Relaxed point defects in GeIn2TeSe (P3m1)

Each is one defect in a periodic cell, named by the atoms that it adds and removes. Nearby atoms may have rearranged, and its site needn't be the most stable one. Unless it was free, the lattice is the bulk crystal's, which may come from another functional.

One interstitial Te atom (Ge14In28Se14Te15, charge +3, atomic moments summing to 0.6 μB), relaxed in r2SCAN+rVV10:
71
Lattice="8.2542 7.1484 0 10.3178 -3.5742 0 4.1271 0 -20.6952" pbc="T T T"
Ge 14.515 5.904 -20.275
Ge 10.383 -1.266 -20.177
Ge 14.514 -1.232 -20.243
Ge 12.46 2.336 -20.195
Ge 16.585 2.34 -20.23
Ge 20.691 2.315 -20.238
Ge 8.283 2.353 -20.153
In 14.513 5.924 -17.651
In 10.362 -1.247 -17.567
In 14.491 -1.2 -17.625
In 12.445 2.363 -17.588
In 16.575 2.357 -17.607
In 10.358 5.896 -17.616
In 8.275 2.376 -17.543
Te 4.182 -0.039 -16.222
Te 8.284 -0.042 -16.151
Te 12.426 -0.032 -16.16
Te 14.512 3.558 -16.168
Te 16.519 -0.012 -16.126
Te 10.376 3.534 -16.132
Te 18.634 3.506 -16.135
Se 6.066 -1.162 -13.074
Se 10.231 -1.19 -13.106
Se 14.314 -1.134 -13.091
Se 8.163 2.446 -13.064
Se 12.274 2.46 -12.994
Se 16.405 2.482 -13.037
Se 10.18 5.987 -13.03
In 8.169 0.019 -11.976
In 12.246 0.033 -11.894
In 4.007 0.051 -11.924
In 16.382 0.062 -11.945
In 10.187 3.616 -11.831
In 14.348 3.645 -11.824
In 18.47 3.625 -11.797
In 8.227 -0.027 -9.212
In 3.928 0.095 -9.156
In 16.323 0.13 -9.182
In 12.125 0.093 -9.108
In 14.358 3.507 -9.009
In 18.466 3.632 -8.997
In 10.31 3.726 -9.022
Se 6.076 -1.071 -7.955
Se 14.25 -1.064 -7.97
Se 8.076 2.407 -8.008
Se 10.159 -1.122 -7.771
Se 12.26 2.428 -7.782
Se 16.424 2.397 -7.769
Se 10.238 6.061 -7.762
Te 6.22 1.203 -6.163
Te 12.427 -0.025 -4.559
Te 14.614 3.493 -4.51
Te 18.701 3.522 -4.469
Te 10.472 3.558 -4.504
Te 4.231 -0.028 -4.402
Te 6.324 3.504 -4.33
Te 8.373 -0.086 -4.173
In 14.41 1.129 -2.962
In 12.588 4.605 -2.955
In 8.381 -2.596 -2.873
In 10.511 1.239 -2.914
In 2.072 1.279 -2.939
In 8.53 4.76 -2.917
In 6.276 1.112 -2.694
Ge 8.332 -2.418 -0.269
Ge 14.517 1.149 -0.322
Ge 2.15 1.173 -0.313
Ge 10.403 1.177 -0.3
Ge 8.317 4.724 -0.303
Ge 12.475 4.749 -0.33
Ge 6.24 1.169 -0.127

One interstitial Te atom (Ge14In28Se14Te15, charge -1, atomic moments summing to 0.5 μB), relaxed in r2SCAN+rVV10:
71
Lattice="8.2542 7.1484 0 10.3178 -3.5742 0 4.1271 0 -20.6952" pbc="T T T"
Ge 10.332 -1.19 -20.202
Ge 14.437 -1.193 -20.244
Ge 8.251 2.379 -20.219
Ge 12.386 2.381 -20.241
Ge 16.494 2.387 -20.211
Ge 20.637 2.383 -20.222
Ge 14.44 5.96 -20.223
In 10.374 -1.197 -17.585
In 14.444 -1.172 -17.636
In 8.265 2.424 -17.604
In 12.406 2.39 -17.631
In 16.499 2.404 -17.602
In 20.648 2.404 -17.611
In 14.422 5.956 -17.602
Te 8.266 0.004 -16.172
Te 16.492 0.007 -16.151
Te 10.358 3.585 -16.158
Te 4.124 0.031 -16.134
Te 12.415 0.025 -16.119
Te 14.442 3.575 -16.117
Te 18.574 3.557 -16.12
Se 8.253 2.798 -13.248
Se 6.072 -1.192 -13.067
Se 10.426 -1.198 -13.046
Se 12.351 2.463 -12.861
Se 14.476 -1.088 -12.836
Se 16.487 2.528 -12.833
Se 10.33 6.094 -12.847
In 8.25 0.198 -12.504
In 4.179 0.083 -11.66
In 12.346 0.07 -11.68
In 10.26 3.661 -11.665
In 16.581 0.087 -11.648
In 14.424 3.685 -11.63
In 18.558 3.674 -11.606
Se 8.186 1.076 -10.134
In 8.26 -1.122 -8.914
In 4.24 0.048 -8.877
In 12.295 -0.029 -8.897
In 10.24 3.552 -8.858
In 18.659 3.523 -8.804
In 6.251 3.613 -8.844
In 14.336 3.592 -8.839
Se 14.432 -1.121 -7.741
Se 12.318 2.334 -7.685
Se 16.454 2.486 -7.687
Se 10.454 5.982 -7.687
Se 10.484 -1.308 -7.456
Se 6.039 -1.269 -7.443
Te 8.234 2.679 -7.157
Te 4.125 0.016 -4.402
Te 8.25 -0.002 -4.404
Te 12.395 0.021 -4.412
Te 6.143 3.603 -4.374
Te 10.365 3.617 -4.379
Te 14.433 3.572 -4.396
Te 18.57 3.573 -4.418
In 10.323 1.203 -2.956
In 8.251 -2.388 -2.948
In 2.055 1.204 -2.949
In 6.184 1.198 -2.935
In 14.423 1.207 -2.888
In 8.253 4.767 -2.95
In 12.407 4.789 -2.897
Ge 8.26 -2.365 -0.333
Ge 2.07 1.22 -0.328
Ge 6.199 1.213 -0.317
Ge 10.328 1.215 -0.34
Ge 14.441 1.222 -0.287
Ge 8.262 4.79 -0.331
Ge 12.402 4.801 -0.289

One interstitial Se atom (Ge14In28Se15Te14, charge +2), loosely relaxed in r2SCAN+rVV10:
71
Lattice="8.2542 7.1484 0 10.3178 -3.5742 0 4.1271 0 -20.6952" pbc="T T T"
Ge 10.221 -1.157 -20.37
Ge 12.312 2.427 -20.353
Ge 16.462 2.369 -20.371
Ge 14.254 -1.055 -20.331
Ge 8.342 2.516 -20.301
Ge 20.659 2.474 -20.345
Se 6.115 -0.205 -19.033
In 16.469 2.476 -17.758
In 10.178 -1.174 -17.749
In 14.403 -1.179 -17.717
In 8.249 2.429 -17.677
In 20.703 2.431 -17.722
In 12.298 2.538 -17.744
Te 12.296 0.082 -16.376
Te 16.467 0.046 -16.303
Te 18.536 3.597 -16.295
Te 10.297 3.68 -16.186
Te 14.4 3.405 -16.09
Te 3.772 0.24 -15.903
Te 8.553 0.23 -15.916
In 6.164 -1.044 -15.695
Se 12.356 2.413 -12.96
Se 16.533 2.412 -12.961
Se 10.344 -1.185 -12.945
Se 6.191 -1.149 -12.859
Se 14.461 -1.117 -12.941
Se 8.256 2.446 -12.922
Se 10.292 5.977 -12.925
In 12.384 0.035 -11.729
In 16.518 0.047 -11.703
In 4.045 0.088 -11.721
In 8.351 0.072 -11.714
In 14.446 3.504 -11.737
In 10.328 3.608 -11.698
In 18.564 3.598 -11.697
In 4.117 0.02 -8.934
In 8.266 0.013 -8.921
In 12.373 0.015 -8.942
In 6.182 3.59 -8.924
In 10.326 3.59 -8.917
In 14.45 3.587 -8.942
In 18.588 3.604 -8.915
Se 6.184 -1.171 -7.749
Se 10.324 -1.159 -7.701
Se 14.426 -1.173 -7.733
Se 8.25 2.402 -7.732
Se 12.396 2.395 -7.728
Se 16.519 2.413 -7.734
Se 10.327 5.979 -7.714
Te 6.037 3.414 -4.702
Te 14.486 3.382 -4.7
Te 8.179 -0.091 -4.579
Te 10.299 3.403 -4.642
Te 4.04 -0.107 -4.485
Te 18.562 3.508 -4.484
Te 12.333 -0.315 -4.116
In 12.438 4.547 -3.279
In 8.125 4.555 -3.319
In 8.158 -2.477 -3.114
In 6.138 1.118 -3.108
In 10.192 1.097 -3.059
In 14.475 1.113 -3.048
In 2.019 0.736 -2.747
Ge 8.044 4.704 -0.707
Ge 12.513 4.668 -0.681
Ge 8.168 -2.311 -0.491
Ge 6.162 1.234 -0.49
Ge 10.236 1.3 -0.468
Ge 14.485 1.304 -0.435
Ge 10.277 5.65 -0.306
Ge 2.024 1.453 -0.123

One interstitial Se atom (Ge14In28Se15Te14, charge +4), loosely relaxed in r2SCAN+rVV10:
71
Lattice="8.2542 7.1484 0 10.3178 -3.5742 0 4.1271 0 -20.6952" pbc="T T T"
Ge 20.684 2.366 -20.547
Ge 10.295 -1.189 -20.433
Ge 16.532 2.338 -20.398
Ge 14.439 5.938 -20.35
Ge 14.456 -1.218 -20.319
Ge 8.271 2.365 -20.329
Ge 12.4 2.358 -20.315
In 20.477 2.166 -17.972
In 10.458 -1.245 -17.82
In 16.576 2.537 -17.782
In 14.401 -1.173 -17.681
In 8.293 2.405 -17.698
In 12.46 2.371 -17.693
In 14.444 5.897 -17.718
Te 18.744 3.554 -16.259
Te 8.303 -0.03 -16.22
Te 12.333 0.005 -16.161
Te 14.546 3.534 -16.153
Te 10.403 3.618 -16.207
Te 16.509 0.031 -16.145
Te 4.133 -0.015 -16.041
Se 6.108 1.116 -14.761
Se 10.247 -1.193 -12.902
Se 8.191 2.361 -12.859
Se 12.331 2.391 -12.938
Se 16.5 2.358 -12.909
Se 10.278 5.989 -12.903
Se 14.445 -1.209 -12.819
Se 6.153 -1.126 -12.806
In 12.297 0.012 -11.723
In 14.422 3.516 -11.731
In 10.309 3.612 -11.708
In 18.531 3.576 -11.664
In 4.032 -0.018 -11.576
In 8.264 0 -11.587
In 16.495 0.029 -11.604
In 12.379 -0.015 -8.895
In 10.251 3.588 -8.901
In 14.425 3.621 -8.903
In 18.54 3.58 -8.874
In 4.084 0.001 -8.796
In 8.23 0.015 -8.804
In 6.161 3.586 -8.822
Se 12.35 2.4 -7.771
Se 10.321 -1.177 -7.681
Se 16.458 2.424 -7.685
Se 10.263 5.949 -7.66
Se 6.161 -1.188 -7.648
Se 14.41 -1.171 -7.647
Se 8.234 2.412 -7.649
Te 10.359 3.542 -4.56
Te 6.215 3.582 -4.561
Te 4.136 0.011 -4.476
Te 8.262 0.027 -4.536
Te 12.379 -0.013 -4.526
Te 14.457 3.582 -4.513
Te 18.6 3.586 -4.497
In 8.267 -2.352 -3.096
In 6.21 1.221 -3.068
In 10.329 1.18 -3.058
In 14.46 1.171 -3.118
In 8.301 4.736 -3.119
In 12.377 4.747 -3.071
In 2.076 1.204 -3.028
Ge 8.281 -2.34 -0.453
Ge 14.467 1.167 -0.487
Ge 8.322 4.729 -0.492
Ge 2.085 1.203 -0.401
Ge 6.217 1.232 -0.442
Ge 10.324 1.183 -0.426
Ge 12.377 4.762 -0.435

One interstitial Se atom (Ge14In28Se15Te14, charge -2), relaxed in r2SCAN+rVV10:
71
Lattice="8.2542 7.1484 0 10.3178 -3.5742 0 4.1271 0 -20.6952" pbc="T T T"
Ge 14.421 -1.17 -20.262
Ge 12.371 2.402 -20.259
Ge 16.482 2.411 -20.251
Ge 20.619 2.415 -20.254
Ge 10.315 -1.165 -20.246
Ge 8.241 2.404 -20.25
Ge 14.425 5.983 -20.248
In 10.346 -1.172 -17.622
In 14.42 -1.155 -17.644
In 8.254 2.438 -17.632
In 12.391 2.414 -17.643
In 16.49 2.429 -17.636
In 20.633 2.438 -17.636
In 14.418 5.983 -17.625
Te 8.255 0.028 -16.186
Te 16.484 0.032 -16.174
Te 10.336 3.617 -16.178
Te 4.117 0.042 -16.14
Te 12.383 0.044 -16.13
Te 14.437 3.599 -16.136
Te 18.559 3.586 -16.138
Se 8.285 2.779 -13.183
Se 10.424 -1.157 -12.95
Se 6.149 -1.137 -12.997
Se 14.5 -1.09 -12.792
Se 12.415 2.505 -12.801
Se 16.506 2.534 -12.768
Se 10.331 6.124 -12.804
In 8.288 0.265 -12.258
In 4.19 0.072 -11.611
In 12.391 0.108 -11.628
In 16.607 0.094 -11.597
In 10.314 3.701 -11.637
In 18.511 3.717 -11.462
In 14.539 3.769 -11.474
Se 8.232 1.069 -9.863
In 8.287 -1.506 -9.373
In 12.294 -0.153 -8.85
In 4.328 -0.046 -8.825
In 10.124 3.413 -8.843
In 6.31 3.547 -8.799
In 18.773 3.361 -8.684
In 14.171 3.487 -8.714
Se 14.487 -1.193 -7.712
Se 16.413 2.436 -7.702
Se 12.158 2.19 -7.588
Se 10.582 5.836 -7.617
Se 10.432 -1.416 -7.525
Se 6.194 -1.321 -7.499
Se 8.207 2.941 -7.155
Te 8.244 0.052 -4.503
Te 4.122 0.036 -4.44
Te 12.379 0.029 -4.438
Te 6.146 3.621 -4.434
Te 10.327 3.627 -4.418
Te 14.422 3.589 -4.433
Te 18.56 3.589 -4.447
In 8.241 -2.327 -3.015
In 2.053 1.216 -2.982
In 6.189 1.221 -2.989
In 10.297 1.218 -2.995
In 8.231 4.788 -2.977
In 12.38 4.801 -2.954
In 14.428 1.217 -2.944
Ge 8.247 -2.333 -0.388
Ge 2.056 1.243 -0.359
Ge 6.189 1.239 -0.364
Ge 10.311 1.235 -0.374
Ge 8.244 4.813 -0.358
Ge 14.432 1.244 -0.336
Ge 12.382 4.825 -0.341

One interstitial Se atom (Ge14In28Se15Te14, charge -4), relaxed in r2SCAN+rVV10:
71
Lattice="8.2542 7.1484 0 10.3178 -3.5742 0 4.1271 0 -20.6952" pbc="T T T"
Ge 10.265 -1.182 -20.36
Ge 8.188 2.356 -20.317
Ge 14.396 5.946 -20.29
Ge 12.348 2.364 -20.232
Ge 16.44 2.409 -20.223
Ge 20.527 2.387 -20.153
Ge 14.424 -1.3 -20.144
In 10.237 -1.295 -17.72
In 8.173 2.311 -17.692
In 14.4 5.88 -17.674
In 14.44 -1.318 -17.555
In 12.316 2.267 -17.625
In 16.466 2.342 -17.607
In 20.521 2.302 -17.561
Te 12.311 -0.151 -16.154
Te 8.203 -0.059 -16.168
Te 4.086 -0.145 -16.11
Te 16.487 -0.057 -16.105
Te 10.238 3.458 -16.136
Te 14.375 3.501 -16.141
Te 18.495 3.532 -16.067
Se 6.158 -1.21 -13.024
Se 10.199 -1.22 -13.029
Se 14.42 -1.243 -13.043
Se 8.168 2.342 -13.014
Se 12.329 2.338 -12.953
Se 16.457 2.292 -13.004
Se 10.274 5.911 -12.955
In 12.321 -0.117 -11.833
In 4.107 -0.038 -11.768
In 14.422 3.55 -11.81
In 18.5 3.536 -11.792
In 16.451 -0.078 -11.726
In 8.184 -0.014 -11.741
In 10.236 3.499 -11.717
In 12.465 -0.052 -9.065
In 4.227 0.071 -8.989
In 14.556 3.626 -9.03
In 18.661 3.697 -9.024
In 8.292 0.099 -8.936
In 6.284 3.641 -8.927
In 10.435 3.664 -8.914
Se 12.533 2.325 -7.899
Se 6.238 -1.167 -7.753
Se 10.359 -1.107 -7.767
Se 14.507 -1.148 -7.752
Se 16.597 2.481 -7.778
Se 10.373 6.112 -7.788
Se 8.333 2.464 -7.69
Te 11.108 3.712 -5.361
Te 18.958 3.437 -4.746
Te 12.225 0.16 -4.553
Te 5.856 3.883 -4.581
Te 4.37 0.275 -4.378
Te 14.45 3.669 -4.433
Te 8.316 -0.432 -4.306
Se 8.884 2.842 -3.586
In 12.266 4.915 -3.154
In 12.433 -2.256 -3.092
In 14.191 1.322 -2.955
In 6.556 1.5 -3.025
In 16.753 4.262 -2.95
In 7.785 5.106 -2.864
In 10.248 0.838 -2.751
Ge 12.29 4.771 -0.467
Ge 1.999 1.185 -0.426
Ge 6.16 1.25 -0.421
Ge 8.253 -2.407 -0.342
Ge 14.354 1.228 -0.326
Ge 8.133 4.812 -0.276
Ge 10.295 1.098 -0.174

One interstitial Se atom (Ge14In28Se15Te14, charge +1, atomic moments summing to 0.6 μB), loosely relaxed in r2SCAN+rVV10:
71
Lattice="8.2542 7.1484 0 10.3178 -3.5742 0 4.1271 0 -20.6952" pbc="T T T"
Ge 10.218 -1.192 -20.385
Ge 16.495 2.318 -20.377
Ge 20.699 2.475 -20.377
Ge 14.239 -0.973 -20.288
Ge 12.26 2.436 -20.342
Ge 8.37 2.557 -20.268
Se 6.107 -0.189 -19.17
In 10.218 -1.181 -17.764
In 16.498 2.425 -17.768
In 20.697 2.406 -17.755
In 14.395 -1.149 -17.686
In 8.268 2.444 -17.656
In 12.277 2.504 -17.733
Te 16.48 0.029 -16.255
Te 12.292 0.075 -16.305
Te 18.547 3.585 -16.304
Te 10.316 3.693 -16.15
Te 14.413 3.389 -16.124
Te 3.766 0.219 -15.931
Te 8.556 0.212 -15.939
In 14.416 6.103 -15.913
Se 12.347 2.409 -12.954
Se 16.517 2.409 -12.951
Se 6.179 -1.156 -12.935
Se 10.325 -1.189 -12.941
Se 14.444 -1.128 -12.943
Se 8.241 2.436 -12.922
Se 10.28 5.972 -12.924
In 8.303 0.049 -11.73
In 12.369 0.027 -11.73
In 16.5 0.038 -11.704
In 4.062 0.062 -11.742
In 14.432 3.536 -11.747
In 10.312 3.6 -11.698
In 18.555 3.593 -11.695
In 4.111 0.011 -8.947
In 8.246 0.004 -8.93
In 12.358 0.013 -8.941
In 6.168 3.585 -8.923
In 10.319 3.586 -8.913
In 14.436 3.591 -8.944
In 18.579 3.6 -8.912
Se 6.171 -1.172 -7.739
Se 10.306 -1.161 -7.704
Se 14.41 -1.184 -7.74
Se 8.24 2.395 -7.737
Se 12.389 2.393 -7.723
Se 16.506 2.409 -7.739
Se 10.32 5.976 -7.715
Te 6.046 3.415 -4.719
Te 14.525 3.4 -4.685
Te 10.324 3.439 -4.611
Te 8.191 -0.075 -4.546
Te 4.029 -0.105 -4.439
Te 18.601 3.52 -4.438
Te 12.329 -0.327 -4.107
In 8.108 4.555 -3.292
In 12.489 4.548 -3.225
In 8.198 -2.463 -3.086
In 6.132 1.132 -3.09
In 14.47 1.102 -3.069
In 10.225 1.123 -3.043
In 2.037 0.688 -2.609
Ge 8.066 4.67 -0.684
Ge 12.495 4.606 -0.625
Ge 8.202 -2.293 -0.461
Ge 6.125 1.203 -0.466
Ge 10.294 5.717 -0.523
Ge 10.204 1.344 -0.446
Ge 14.533 1.296 -0.449
Ge 2.016 1.628 -0.09

One interstitial Se atom (Ge14In28Se15Te14, charge -1, atomic moments summing to 0.6 μB), relaxed in r2SCAN+rVV10:
71
Lattice="8.2542 7.1484 0 10.3178 -3.5742 0 4.1271 0 -20.6952" pbc="T T T"
Ge 14.43 -1.183 -20.256
Ge 12.378 2.389 -20.256
Ge 20.628 2.396 -20.252
Ge 10.318 -1.181 -20.236
Ge 8.247 2.384 -20.234
Ge 16.494 2.392 -20.243
Ge 14.434 5.966 -20.238
In 10.356 -1.187 -17.615
In 14.437 -1.165 -17.644
In 8.263 2.425 -17.616
In 12.395 2.396 -17.643
In 16.5 2.407 -17.63
In 20.645 2.415 -17.637
In 14.421 5.965 -17.617
Te 8.262 0.008 -16.177
Te 16.49 0.017 -16.161
Te 10.349 3.6 -16.169
Te 4.119 0.032 -16.143
Te 12.398 0.026 -16.134
Te 14.442 3.576 -16.139
Te 18.572 3.566 -16.145
Se 8.263 2.758 -13.205
Se 6.103 -1.187 -13.027
Se 10.419 -1.186 -12.995
Se 14.493 -1.091 -12.803
Se 12.35 2.461 -12.828
Se 16.494 2.519 -12.805
Se 10.336 6.085 -12.827
In 8.257 0.199 -12.385
In 4.187 0.075 -11.637
In 12.363 0.065 -11.646
In 16.599 0.084 -11.607
In 10.261 3.661 -11.627
In 14.429 3.676 -11.603
In 18.567 3.667 -11.578
Se 8.189 1.067 -10.011
In 8.282 -1.173 -8.873
In 12.337 -0.06 -8.865
In 4.251 0.022 -8.855
In 10.166 3.511 -8.82
In 14.308 3.549 -8.813
In 18.669 3.486 -8.778
In 6.335 3.579 -8.8
Se 14.493 -1.143 -7.718
Se 12.269 2.307 -7.664
Se 16.447 2.464 -7.671
Se 10.464 5.951 -7.67
Se 6.043 -1.308 -7.427
Se 10.524 -1.345 -7.434
Se 8.241 2.855 -7.221
Te 8.244 0.038 -4.459
Te 4.115 0.03 -4.421
Te 12.39 0.028 -4.423
Te 6.158 3.604 -4.426
Te 10.339 3.618 -4.419
Te 14.428 3.575 -4.408
Te 18.561 3.581 -4.425
In 8.242 -2.348 -2.983
In 2.049 1.212 -2.961
In 6.181 1.214 -2.967
In 10.311 1.216 -2.98
In 8.243 4.769 -2.968
In 14.44 1.2 -2.926
In 12.382 4.792 -2.936
Ge 8.253 -2.347 -0.364
Ge 10.32 1.223 -0.362
Ge 2.063 1.227 -0.341
Ge 6.194 1.225 -0.347
Ge 14.442 1.221 -0.32
Ge 8.255 4.798 -0.349
Ge 12.389 4.806 -0.325

In in place of one Te atom (Ge14In29Se14Te13, charge +1), relaxed in r2SCAN+rVV10:
70
Lattice="8.2542 7.1484 0 10.3178 -3.5742 0 4.1271 0 -20.6952" pbc="T T T"
Ge 20.635 2.399 -20.445
Ge 14.411 5.98 -20.449
Ge 10.296 -1.215 -20.313
Ge 14.417 -1.232 -20.292
Ge 8.249 2.38 -20.347
Ge 12.378 2.363 -20.305
Ge 16.491 2.36 -20.335
In 20.89 2.653 -17.848
In 14.311 6.182 -17.834
In 14.374 -1.787 -17.686
In 10.215 -1.221 -17.68
In 12.472 2.303 -17.676
In 16.543 2.291 -17.71
In 8.263 2.498 -17.718
Te 12.406 -0.161 -16.261
Te 16.359 -0.147 -16.269
Te 10.441 3.76 -16.313
Te 14.496 3.756 -16.297
Te 8.15 0.089 -16.221
Te 18.692 3.49 -16.248
In 12.421 6.224 -15.002
Se 10.306 -1.18 -12.97
Se 8.273 2.408 -12.97
Se 12.383 2.379 -12.979
Se 16.497 2.39 -12.975
Se 14.46 -1.25 -12.942
Se 6.192 -1.163 -12.751
Se 10.338 5.998 -12.784
In 12.389 -0.019 -11.761
In 16.521 0.002 -11.748
In 8.337 0.066 -11.681
In 10.333 3.528 -11.704
In 14.434 3.504 -11.697
In 18.493 3.618 -11.694
In 4.133 0.06 -11.509
In 12.394 0.009 -8.952
In 8.285 0.03 -8.89
In 6.189 3.588 -8.945
In 10.316 3.574 -8.915
In 14.439 3.564 -8.911
In 18.555 3.596 -8.9
In 4.13 0.031 -8.749
Se 6.236 -1.197 -7.698
Se 10.348 -1.166 -7.702
Se 14.45 -1.116 -7.671
Se 8.24 2.423 -7.706
Se 12.372 2.385 -7.718
Se 16.501 2.387 -7.709
Se 10.284 5.954 -7.69
Te 4.134 -0.002 -4.502
Te 8.252 0.04 -4.546
Te 12.364 0.024 -4.547
Te 6.164 3.568 -4.516
Te 10.32 3.553 -4.512
Te 14.424 3.579 -4.534
Te 18.562 3.582 -4.504
In 8.222 -2.346 -3.097
In 2.067 1.226 -3.082
In 14.427 1.197 -3.06
In 8.248 4.743 -3.083
In 6.197 1.188 -3.029
In 10.312 1.168 -3.02
In 12.363 4.754 -3.04
Ge 8.246 -2.335 -0.488
Ge 2.049 1.252 -0.474
Ge 8.246 4.754 -0.473
Ge 6.195 1.196 -0.404
Ge 10.31 1.175 -0.388
Ge 14.444 1.211 -0.435
Ge 12.379 4.77 -0.412

In in place of one Te atom (Ge14In29Se14Te13, charge -1), relaxed in r2SCAN+rVV10:
70
Lattice="8.2542 7.1484 0 10.3178 -3.5742 0 4.1271 0 -20.6952" pbc="T T T"
Ge 20.689 2.371 -20.369
Ge 10.3 -1.241 -20.311
Ge 8.241 2.345 -20.294
Ge 16.53 2.34 -20.343
Ge 12.388 2.374 -20.316
Ge 14.429 5.875 -20.309
Ge 14.391 -1.189 -20.236
In 10.964 6.197 -17.8
In 10.132 -1.287 -17.671
In 12.409 2.328 -17.68
In 16.621 2.255 -17.724
In 8.236 2.368 -17.664
In 13.932 5.75 -17.707
In 14.065 -1.568 -17.607
Te 18.843 3.418 -16.363
Te 16.321 -0.16 -16.325
Te 7.908 -0.101 -16.339
Te 10.354 3.668 -16.327
Te 12.133 0.011 -16.182
Te 14.575 3.423 -16.215
In 4.391 0.128 -15.342
Se 8.267 2.409 -12.96
Se 12.397 2.419 -12.953
Se 16.544 2.404 -12.959
Se 6.187 -1.165 -12.875
Se 10.312 -1.16 -12.948
Se 14.446 -1.164 -12.881
Se 10.355 6.017 -12.926
In 10.331 3.6 -11.753
In 8.282 0.038 -11.712
In 12.359 0.045 -11.722
In 16.545 0.037 -11.723
In 14.474 3.56 -11.719
In 18.578 3.609 -11.727
In 4.134 0.026 -11.633
In 10.33 3.6 -8.955
In 4.135 0.026 -8.857
In 8.268 0.024 -8.918
In 12.374 0.027 -8.928
In 6.201 3.599 -8.929
In 14.456 3.582 -8.926
In 18.583 3.6 -8.931
Se 6.21 -1.176 -7.706
Se 10.325 -1.168 -7.706
Se 14.448 -1.141 -7.709
Se 8.27 2.421 -7.73
Se 12.381 2.413 -7.722
Se 16.527 2.411 -7.716
Se 10.312 5.974 -7.71
Te 10.355 3.555 -4.586
Te 8.247 0.021 -4.523
Te 12.391 -0.027 -4.461
Te 6.183 3.541 -4.541
Te 14.453 3.55 -4.534
Te 18.58 3.59 -4.501
Te 4.109 0.005 -4.445
In 8.237 -2.37 -3.054
In 8.282 4.72 -3.114
In 6.198 1.185 -2.996
In 10.316 1.205 -3.033
In 14.481 1.175 -3.016
In 12.386 4.724 -3.04
In 2.034 1.177 -2.939
Ge 8.275 4.752 -0.512
Ge 8.263 -2.369 -0.447
Ge 6.196 1.184 -0.372
Ge 10.324 1.189 -0.411
Ge 14.491 1.181 -0.394
Ge 12.385 4.749 -0.423
Ge 2.023 1.178 -0.321

In in place of one Te atom (Ge14In29Se14Te13, charge -3), loosely relaxed in r2SCAN+rVV10:
70
Lattice="8.2542 7.1484 0 10.3178 -3.5742 0 4.1271 0 -20.6952" pbc="T T T"
Ge 10.298 -1.203 -20.31
Ge 14.451 -1.201 -20.329
Ge 8.254 2.344 -20.282
Ge 12.371 2.382 -20.319
Ge 16.517 2.391 -20.299
Ge 20.653 2.368 -20.346
Ge 14.487 5.965 -20.298
In 10.332 -1.209 -17.694
In 14.423 -1.181 -17.704
In 8.253 2.367 -17.674
In 12.404 2.392 -17.688
In 16.504 2.356 -17.674
In 20.648 2.363 -17.722
In 14.468 5.935 -17.685
Te 4.129 -0.013 -16.217
Te 8.27 -0.026 -16.178
Te 12.37 0.003 -16.173
Te 16.497 -0.037 -16.171
Te 18.59 3.541 -16.202
Te 10.324 3.566 -16.19
Te 14.463 3.56 -16.148
Se 16.509 2.429 -12.951
Se 6.195 -1.172 -12.916
Se 10.336 -1.179 -12.944
Se 14.432 -1.15 -12.935
Se 8.261 2.4 -12.949
Se 12.38 2.43 -12.939
Se 10.307 5.976 -12.914
In 4.129 0.036 -11.742
In 8.282 0.02 -11.719
In 12.377 0.04 -11.716
In 16.521 0.037 -11.725
In 10.311 3.58 -11.708
In 14.456 3.584 -11.701
In 18.566 3.596 -11.7
In 4.102 0.025 -8.95
In 8.234 0.003 -8.92
In 12.368 0.028 -8.922
In 6.15 3.611 -8.916
In 10.275 3.586 -8.914
In 14.442 3.562 -8.903
In 18.534 3.584 -8.901
Se 6.144 -1.174 -7.713
Se 10.3 -1.165 -7.714
Se 14.41 -1.187 -7.695
Se 8.215 2.399 -7.721
Se 12.348 2.408 -7.713
Se 16.498 2.402 -7.664
Se 10.309 5.986 -7.717
In 4.174 0.043 -5.274
Te 10.35 3.567 -4.523
Te 18.611 3.64 -4.485
Te 8.214 0.043 -4.407
Te 12.351 -0.024 -4.409
Te 14.399 3.556 -4.412
Te 6.224 3.536 -4.332
In 12.38 5.239 -3.156
In 8.259 -2.386 -3.057
In 2.488 0.966 -3.12
In 5.788 0.952 -3.06
In 8.334 4.81 -3.062
In 10.309 1.235 -3.017
In 14.425 1.172 -3.005
Ge 2.08 1.212 -0.467
Ge 12.395 4.778 -0.491
Ge 8.253 -2.356 -0.418
Ge 6.197 1.202 -0.436
Ge 10.328 1.223 -0.392
Ge 14.448 1.182 -0.378
Ge 8.313 4.798 -0.418
